Relaxed structures: amorphous Si21Sb13Te66

A learned potential made each cell by melting and quenching, and DFT then relaxed it at 0 K.

A cell of the glass, with its volume free (Sb12Si21Te65), relaxed in r2SCAN+rVV10:
98
Lattice="15.2407 0 0 0 15.2407 0 0 0 15.2407" pbc="T T T"
Te 9.487 6.544 0.538
Sb 1.73 8.4 0.512
Te 7.935 0.532 0.708
Te 3.681 6.336 0.819
Te 14.293 0.434 1.004
Te 1.716 12.511 0.984
Te 10.574 2.441 1.196
Te 12.734 4.313 1.188
Te 6.008 3.954 1.323
Te 10.986 12.925 1.517
Sb 2.822 1.027 1.914
Te 7.093 11.861 1.879
Te 1.303 3.456 2.071
Si 8.611 13.846 2.216
Si 14.196 2.593 2.348
Te 13.31 13.935 2.851
Te 3.62 9.79 3.177
Si 1.572 11.286 3.187
Te 6.427 6.968 3.343
Te 14.48 10.346 3.335
Sb 9.222 6.797 3.411
Te 4.788 1.638 3.811
Te 0.275 6.385 3.816
Te 10.72 11.298 3.834
Te 9.398 3.997 4.002
Te 13.225 2.18 4.645
Te 8.603 14.767 4.574
Sb 12.128 4.748 4.659
Te 2.868 6.104 4.871
Si 14.824 8.493 5.025
Te 1.152 15.038 5.01
Si 1.975 12.65 5.056
Te 4.457 13.013 5.327
Si 3.205 8.569 5.374
Si 3.661 0.196 5.534
Si 10.106 12.985 5.586
Si 6.489 6.976 5.896
Te 12.481 8.42 5.951
Si 1.246 9.176 6.513
Te 5.665 4.712 6.702
Te 8.808 7.319 6.66
Te 5.148 8.845 6.933
Sb 8.502 4.222 7.014
Te 11.907 14.033 7.045
Te 0.881 11.602 7.097
Te 9.267 11.223 7.181
Te 0.806 4.142 7.402
Te 11.826 4.48 7.492
Te 4.176 1.334 7.661
Te 7.937 1.406 7.801
Si 12.828 6.803 7.875
Te 14.675 1.418 8.493
Si 14.991 6.101 8.531
Si 11.048 12.29 8.677
Te 1.36 8.07 8.777
Sb 3.647 13.803 8.885
Te 10.3 1.415 9.258
Te 6.454 13.669 9.291
Te 12.997 10.879 9.462
Te 11.165 7.348 9.736
Te 4.221 4.749 9.889
Te 8.417 5.083 9.907
Te 14.538 14.191 9.923
Te 3.673 11.049 10.132
Sb 0.904 2.912 10.266
Te 7.463 9.71 10.63
Te 9.842 13.186 10.737
Te 14.332 5.149 10.767
Si 5.952 11.751 10.846
Si 9.224 2.902 10.978
Si 11.531 9.525 10.993
Te 3.242 0.404 11.058
Si 6.302 4.358 11.192
Si 9.554 10.772 11.538
Te 7.011 2.046 11.941
Te 3.564 7.97 11.97
Sb 14.891 8.141 11.997
Si 15.067 14.766 12.314
Te 3.478 3.887 12.53
Te 0.856 10.742 12.521
Te 10.91 3.819 12.601
Te 14.888 1.966 12.837
Te 6.707 6.148 13.027
Te 2.178 14.042 13.015
Te 6.096 12.881 13.165
Te 12.455 8.872 13.256
Si 4.152 6.104 13.575
Te 13.294 13.363 13.552
Te 9.473 14.826 13.845
Sb 11.715 1.415 14.008
Sb 3.499 9.957 13.963
Te 0.422 6.524 14.116
Te 9.601 10.741 14.083
Sb 8.291 4.22 14.743
Si 7.144 11.139 14.667
Sb 14.683 11.255 14.89
Te 4.517 2.028 15.128
Te 5.997 8.983 15.177

A cell of the glass, with its volume free (Sb14Si21Te67), relaxed in r2SCAN+rVV10:
102
Lattice="15.4361 0 0 0 15.4361 0 0 0 15.4361" pbc="T T T"
Te 10.145 8.879 0.047
Sb 12.266 0.229 0.189
Te 3.9 4.303 0.191
Sb 5.094 8.92 0.258
Te 0.516 6.046 0.45
Te 1.039 1.718 1.222
Te 12.799 2.858 1.202
Si 5.869 0.926 1.703
Te 12.408 10.804 1.805
Te 0.489 13.153 1.806
Te 6.665 3.383 1.85
Te 6.916 10.422 2.061
Si 4.761 11.668 2.152
Te 7.6 14.618 2.208
Si 10.175 5.332 2.314
Te 1.305 9.337 2.511
Te 11.684 14.834 2.824
Sb 3.526 4.041 2.974
Te 0.803 5.221 3.109
Te 8.792 7.317 3.063
Te 3.93 0.216 3.241
Te 9.269 3.117 3.181
Te 12.506 5.594 3.213
Si 5.471 13.633 3.181
Sb 13.627 12.801 3.414
Te 4.473 6.649 3.621
Si 2.049 7.347 3.843
Te 12.928 8.44 3.781
Te 3.14 10.864 3.989
Te 14.26 2.266 4.6
Si 10.419 8.6 4.583
Te 9.804 11.018 4.851
Te 0.952 14.638 5.421
Sb 11.707 1.549 5.47
Te 5.848 12.567 5.47
Te 14.077 10.538 5.841
Te 6.024 1.286 5.964
Te 1.332 7.065 6.272
Te 2.543 3.087 6.8
Te 12.249 14.448 6.769
Si 5.007 14.536 6.821
Te 10.219 7.795 6.936
Sb 15.118 3.528 6.998
Si 0.318 9.239 7.164
Si 9.605 10.256 7.325
Si 2.695 14.57 7.251
Si 14.684 14.677 7.301
Te 11.783 3.704 7.425
Te 2.555 10.279 7.797
Si 7.042 2.02 8.166
Te 7.27 4.534 8.161
Te 9.205 0.711 8.54
Te 7.414 10.606 8.458
Si 2.173 12.676 8.534
Te 11.401 11.343 8.72
Te 14.83 1.298 8.785
Sb 2.435 1.228 8.909
Te 14.183 8.699 9.078
Te 15.154 12.931 9.096
Sb 6.079 13.981 9.177
Si 10.452 2.747 9.353
Te 2.429 6.801 9.782
Te 5.465 1.235 9.988
Si 8.912 4.354 10.085
Te 14.397 4.717 10.177
Te 10.5 6.347 10.268
Sb 9.323 12.56 10.259
Si 0.052 6.996 10.38
Te 3.74 13.042 10.524
Te 6.518 7.71 11.064
Te 2.249 4.378 11.348
Te 11.698 2.423 11.538
Si 12.238 4.914 11.452
Te 11.422 14.179 11.585
Sb 4.351 9.645 11.736
Te 5.047 4.025 11.973
Te 8.952 10.315 11.992
Te 1.249 10.646 12.151
Te 8.077 3.839 12.373
Te 12.804 10.396 12.402
Te 7.366 14.093 12.578
Te 2.228 1.614 12.707
Si 5.415 6.379 12.841
Te 0.559 13.532 12.822
Te 15.008 0.915 12.86
Te 15.274 7.102 12.986
Te 3.278 7.631 13.435
Si 9.664 14.346 13.373
Sb 9.114 6.975 13.597
Te 12.713 5.923 13.769
Si 10.69 10.627 13.778
Sb 6.008 10.938 13.854
Sb 14.902 9.859 14.204
Te 4.968 0.426 14.835
Te 9.697 0.983 14.799
Sb 14.941 3.461 14.893
Te 14.403 12.761 14.908
Si 3.003 1.954 15.127
Te 6.737 6.509 15.081
Te 10.117 4.795 15.184
Te 10.361 12.671 15.248
Te 3.581 11.688 15.343

A cell of the glass, with its volume free (Sb12Si21Te65), relaxed in r2SCAN+rVV10:
98
Lattice="15.1696 0 0 0 15.1696 0 0 0 15.1696" pbc="T T T"
Te 0.167 10.888 0.014
Te 14.195 0.166 0.216
Te 13.53 4.389 0.435
Si 3.487 6.82 0.639
Te 10.442 2.078 0.821
Sb 7.603 7.821 0.764
Sb 0.917 3.288 1.007
Te 13.177 9.629 1.391
Te 5.69 5.901 1.666
Te 5.138 10.008 1.658
Te 1.735 7.772 2.221
Te 9.93 13.917 2.192
Te 7.19 1.29 2.465
Te 2.929 0.545 2.616
Sb 11.133 6.803 2.606
Sb 4.742 2.711 2.687
Te 9.42 11.183 2.94
Te 1.604 11.949 3.323
Te 8.679 7.939 3.411
Si 3.719 8.744 3.428
Te 1.803 4.491 3.497
Te 10.882 4.136 3.725
Te 14.25 1.722 3.851
Sb 13.873 4.576 4.071
Si 1.555 2.015 4.164
Te 5.507 11.887 4.23
Te 12.887 12.298 4.276
Te 4.766 6.767 4.665
Si 3.347 10.685 4.671
Te 12.899 7.917 4.77
Si 0.025 12.219 5.231
Te 4.915 3.119 5.562
Te 11.053 0.571 5.682
Sb 8.91 4.091 5.87
Te 9.049 11.028 5.913
Si 12.762 13.915 6.218
Te 6.921 14.996 6.196
Te 2.67 1.738 6.425
Te 0.077 14.397 6.553
Te 2.805 6.923 6.663
Si 12.353 6.556 6.798
Te 0.273 10.245 6.792
Te 13.692 4.43 6.885
Si 2.762 10.669 6.952
Sb 6.138 12.391 7.008
Te 9.772 6.477 7.098
Si 9.224 14.851 7.217
Te 3.338 13.027 7.552
Si 9.803 12.642 7.696
Te 6.295 8.995 7.812
Si 3.788 8.81 8.021
Te 12.217 12.742 8.38
Te 9.72 3.478 8.47
Te 6.501 6.384 8.844
Si 12.64 7.369 8.989
Te 10.709 8.98 9.41
Te 9.245 0.844 9.453
Te 15.153 1.807 9.508
Te 15.011 8.097 9.551
Te 5.885 3.039 9.859
Te 3.358 4.152 9.86
Te 8.81 11.871 9.913
Te 0.6 12.606 10.147
Te 6.709 13.661 10.349
Te 3.849 0.199 10.367
Te 12.417 5.327 10.456
Te 3.339 8.345 10.534
Si 2.193 2.076 10.696
Si 5.701 7.423 10.987
Te 4.764 11.707 11.144
Sb 15.099 5.876 11.347
Si 2.728 13.249 11.279
Sb 9.427 7.306 11.361
Si 14.584 1.057 11.873
Te 7.329 9.138 11.935
Te 12.398 2.213 12.333
Si 6.357 3.484 12.318
Te 12.312 10.494 12.318
Te 8.851 3.11 12.363
Sb 15.122 9.885 12.474
Sb 14.495 13.725 12.668
Te 5.725 5.841 12.984
Te 1.388 2.021 13.089
Te 10.002 14.296 13.162
Te 11.045 7.868 13.615
Te 14.926 7.393 13.7
Te 1.969 13.406 13.703
Si 9.036 1.254 14.087
Te 5.115 2.235 14.166
Te 4.089 8.825 14.418
Te 2.504 4.944 14.458
Si 12.713 2.067 14.849
Te 9.408 10.781 14.929
Sb 12.255 11.697 14.928
Te 6.378 13.548 14.876
Si 6.952 0.816 15.149
Te 9.542 5.87 15.098
Si 8.867 13.222 15.165

A cell of the glass, with its volume free (Sb14Si21Te67), relaxed in r2SCAN+rVV10:
102
Lattice="15.4351 0 0 0 15.4351 0 0 0 15.4351" pbc="T T T"
Te 12.51 1.17 0.132
Sb 9.654 8.554 0.582
Te 12.92 9.416 0.614
Si 11.079 3.145 0.877
Sb 8.205 12.285 0.882
Te 5.652 2.373 1.169
Si 6.508 0.026 1.29
Sb 2.973 1.511 1.493
Sb 13.69 6.846 1.775
Te 8.417 6.296 1.89
Te 1.181 9.348 2.119
Te 12.727 13.262 2.217
Sb 1.79 6.539 2.338
Te 8.851 15.318 2.291
Te 4.559 6.049 2.545
Si 12.239 10.789 2.614
Te 4.806 14.123 2.625
Te 14.96 3.959 2.752
Te 9.768 10.237 2.924
Te 1.339 13.063 3.123
Te 10.681 3.045 3.371
Te 4.464 10.262 3.76
Te 12.029 7.069 3.994
Si 14.387 12.786 4.067
Te 2.722 2.107 4.285
Si 4.418 0.287 4.596
Sb 12.867 4.418 4.571
Te 6.702 8.865 4.658
Te 13.657 10.431 4.684
Si 8.225 14.809 4.686
Si 5.186 6.827 4.839
Te 1.138 7.011 5.075
Te 7.095 12.638 5.185
Te 6.627 1.289 5.356
Si 1.559 13.321 5.598
Te 10.417 14.569 5.888
Te 6.552 5.093 6.076
Si 3.334 7.62 6.108
Si 3.669 9.948 6.136
Te 14.731 14.33 6.081
Te 9.756 10.047 6.614
Te 3.653 14.314 6.58
Te 8.713 6.804 6.671
Te 1.375 10.971 6.68
Te 10.633 4.637 7.005
Te 12.562 2.085 7.277
Sb 8.887 12.703 7.415
Te 8.671 2.231 8.016
Te 0.33 4.842 8.031
Te 13.078 8.121 7.998
Te 5.296 10.669 7.97
Te 4.349 2.752 8.191
Te 3.22 6.936 8.541
Si 11.407 9.936 8.454
Te 7.134 15.322 8.556
Sb 5.934 7.83 8.739
Te 12.4 12.266 8.706
Te 0.731 1.184 8.835
Si 14.314 2.908 8.862
Si 2.055 3.308 9.08
Sb 2.808 12.126 9.242
Sb 10.805 0.861 9.291
Sb 11.278 6.38 9.331
Te 7.072 5.179 10.096
Si 5.072 3.591 10.479
Te 0.542 13.538 10.641
Te 10.272 9.224 10.671
Te 2.196 9.888 10.835
Si 13.444 3.423 11.015
Si 11.638 12.374 11.137
Te 8.309 15.013 11.128
Te 13.43 5.933 11.164
Te 9.073 12.317 11.209
Sb 3.62 0.351 11.39
Te 11.027 2.778 11.357
Te 2.75 4.023 11.443
Te 6.097 8.832 11.397
Te 4.851 13.143 11.368
Te 5.958 1.862 12.095
Te 12.763 14.41 12.123
Si 7.015 6.634 12.212
Te 12.411 10.17 12.166
Si 1.313 11.803 12.223
Te 15.22 2.384 12.415
Te 9.375 6.58 13.208
Si 3.153 12.759 13.264
Te 2.277 7.677 13.896
Sb 10.649 15.182 13.906
Te 2.684 15.141 13.981
Te 5.771 5.571 14.119
Te 15.181 6.541 14.092
Te 15.262 11.236 14.165
Te 6.78 14.196 14.58
Te 7.425 9.919 14.926
Te 8.863 2.877 15.045
Sb 15.035 3.773 15.041
Te 10.709 12.57 15
Si 8.13 5.323 15.061
Te 3.882 11.205 15.1
Si 1.718 9.823 15.161
Te 12.032 5.292 15.308
Te 2.452 3.818 15.386

A cell of the glass, with its volume free (Sb12Si21Te65), relaxed in r2SCAN+rVV10:
98
Lattice="15.1283 0 0 0 15.1283 0 0 0 15.1283" pbc="T T T"
Te 5.265 5.579 0.266
Te 10.181 1.319 0.623
Si 11.113 8.051 0.728
Te 4.515 9.309 1.025
Te 0.028 9.941 1.018
Sb 6.734 2.399 1.14
Te 9.188 6.502 1.309
Te 3.554 13.466 1.419
Te 10.25 12.782 1.778
Te 4.021 2.305 2.066
Te 14.253 14.223 2.066
Te 0.669 4.319 2.213
Si 4.246 11.333 2.548
Te 7.889 9.52 2.562
Sb 7.063 15.109 2.813
Te 11.93 8.973 2.941
Si 10.835 1.109 3.087
Te 14.201 6.34 3.122
Si 11.918 14.15 3.112
Te 7.533 4.105 3.236
Si 10.076 10.684 3.198
Te 0.841 8.6 3.3
Te 6.615 11.867 3.277
Te 12.072 3.227 3.642
Te 5.117 7.009 4.334
Te 4.84 0.872 4.365
Te 2.62 11.137 4.372
Te 1.229 2.852 4.465
Sb 5.099 4.027 4.627
Te 8.972 0.747 4.757
Si 11.867 13.039 5.221
Sb 13.817 1.775 5.32
Te 9.219 7.468 5.426
Te 10.013 11.339 5.623
Te 14.035 11.817 5.601
Si 6.823 7.76 6.049
Sb 3.044 8.403 6.314
Te 5.743 10.073 6.278
Te 1.168 5.892 6.701
Te 6.316 13.969 6.724
Te 12.791 8.024 6.778
Te 1.006 15.049 6.915
Sb 10.446 3.861 6.969
Te 6.567 4.015 7.191
Te 11.79 14.6 7.212
Si 14.127 13.578 7.4
Te 13.213 3.517 7.492
Si 6.342 6.4 7.886
Si 14.976 7.62 7.944
Sb 10.502 6.639 7.966
Te 1.074 9.765 8.117
Sb 8.341 12.698 8.482
Te 4.243 7.449 8.791
Te 6.767 10.302 8.902
Si 5.223 14.342 8.951
Te 4.212 1.519 9.124
Te 3.416 12.565 9.096
Te 11.923 9.971 9.229
Te 2.607 5.018 9.341
Si 1.531 14.23 9.274
Te 10.106 3 9.695
Te 14.526 12.998 9.809
Te 0.655 2.86 9.941
Te 7.801 6.529 9.97
Te 14.667 6.872 10.411
Si 2.162 0.971 10.525
Te 12.217 5.202 10.491
Sb 7.452 3.773 10.573
Te 7.145 14.131 10.598
Te 10.281 11.691 10.951
Si 13.098 8.757 11.188
Te 13.365 1.478 11.368
Te 8.251 9.912 11.538
Te 4.198 4.294 11.74
Te 10.971 0.154 12.041
Sb 11.174 7.332 12.325
Te 4.678 8.325 12.315
Te 14.734 10.264 12.476
Te 3.927 11.897 12.644
Si 2.204 0.647 12.9
Te 8.742 4.082 13.1
Si 3.856 6.182 13.346
Te 4.749 0.533 13.421
Te 12.124 13.285 13.564
Te 0.882 13.714 13.565
Si 13.829 1.761 13.846
Si 3.416 9.791 13.936
Te 1.403 6.471 14.016
Sb 7.612 6.475 14.035
Si 1.183 8.994 14.11
Te 1.104 2.582 14.153
Te 10.637 9.973 14.303
Sb 7.756 10.138 14.422
Si 4.928 13.341 14.446
Te 12.888 6.788 14.554
Te 7.439 13 14.626
Si 13.907 14.693 14.695
Te 12.062 3.246 14.963

A cell of the glass, with its volume free (Sb14Si21Te67), relaxed in r2SCAN+rVV10:
102
Lattice="15.313 0 0 0 15.313 0 0 0 15.313" pbc="T T T"
Te 7.47 8.838 0.121
Sb 1.258 12.559 0.074
Sb 0.841 8.486 0.184
Te 11.54 14.59 0.191
Te 12.792 2.865 0.507
Te 4.583 4.556 0.546
Te 13.432 10.982 1.25
Sb 5.093 7.852 1.491
Te 0.189 14.711 1.537
Si 13.312 13.495 1.643
Sb 5.979 2.216 1.97
Te 13.411 5.597 2
Te 8.793 3.757 2.179
Si 8.53 9.622 2.244
Te 9.494 11.936 2.166
Te 10.145 7.687 2.263
Te 3.748 0.251 2.393
Te 4.771 10.603 2.358
Te 1.311 3.125 2.538
Si 3.169 4.928 2.557
Te 2.128 7.227 2.638
Te 7.73 15.161 2.842
Si 14.639 4.251 3.726
Te 13.941 7.882 3.769
Si 6.703 9.742 3.767
Sb 9.454 1.714 4.084
Te 0.812 11.1 4.123
Sb 5.452 13.618 4.088
Te 12.581 13.651 4.056
Te 13.245 2.192 4.159
Te 6.215 7.319 4.157
Si 11.498 7.924 4.38
Te 4.542 4.235 4.595
Sb 2.952 1.852 4.734
Si 14.701 12.862 5.175
Te 10.943 10.226 5.351
Te 3.57 11.394 5.418
Te 10.925 5.796 5.611
Te 0.959 14.825 5.598
Si 15.175 5.144 5.849
Te 6.724 11.301 5.766
Te 7.711 2.674 6.038
Te 1.74 6.884 5.984
Si 14.59 1.327 6.101
Te 9.663 13.797 6.307
Te 5.087 15.174 6.454
Te 0.871 3.094 7.041
Sb 14.337 9.402 6.986
Te 13.133 5.749 7.241
Te 13.882 12.156 7.456
Te 13.075 0.32 7.836
Te 11.109 2.254 7.777
Sb 8.732 0.703 7.863
Te 8.402 8.617 7.942
Si 10.481 10.085 7.863
Sb 4.18 12.83 7.91
Si 9.929 12.418 8.432
Si 2.263 7.299 8.454
Te 4.682 8.264 8.624
Te 1.068 9.451 8.983
Te 5.451 4.462 9.094
Te 12.408 9.026 9.084
Te 1.789 13.542 9.215
Te 7.605 12.802 9.462
Te 9.838 5.172 9.591
Te 4.358 1.065 9.891
Te 2.143 5.273 9.988
Si 8.386 7.196 10.041
Si 6.037 6.682 10.18
Te 11.463 13.306 10.235
Te 14.701 5.752 10.392
Te 4.098 10.534 10.716
Te 15.17 1.278 10.802
Si 3.046 14.611 11.123
Te 8.114 1.766 11.241
Te 10.538 10.818 11.28
Sb 5.578 3.004 11.614
Si 9.642 3.74 11.692
Si 8.212 11.737 11.673
Te 11.792 2.403 11.837
Te 6.767 9.636 11.898
Te 9.225 8.07 12.247
Sb 2.858 8.154 12.175
Te 4.557 12.976 12.382
Si 1.287 0.037 12.468
Sb 0.375 3.418 12.57
Te 5.276 6.568 12.58
Si 14.699 6.933 12.634
Te 15.052 9.377 12.686
Te 15.28 13.259 12.984
Si 13.166 3.734 13.528
Te 12.454 6.213 13.49
Te 8.268 13.252 13.71
Te 8.916 4.861 13.838
Te 1.334 6.042 14.083
Te 1.956 1.679 14.217
Te 11.956 10.791 14.167
Te 6.529 1.361 14.647
Te 3.301 9.602 14.56
Te 3.84 13.832 14.994
Sb 9.266 2.308 15.059
Si 10.235 12.424 15.117
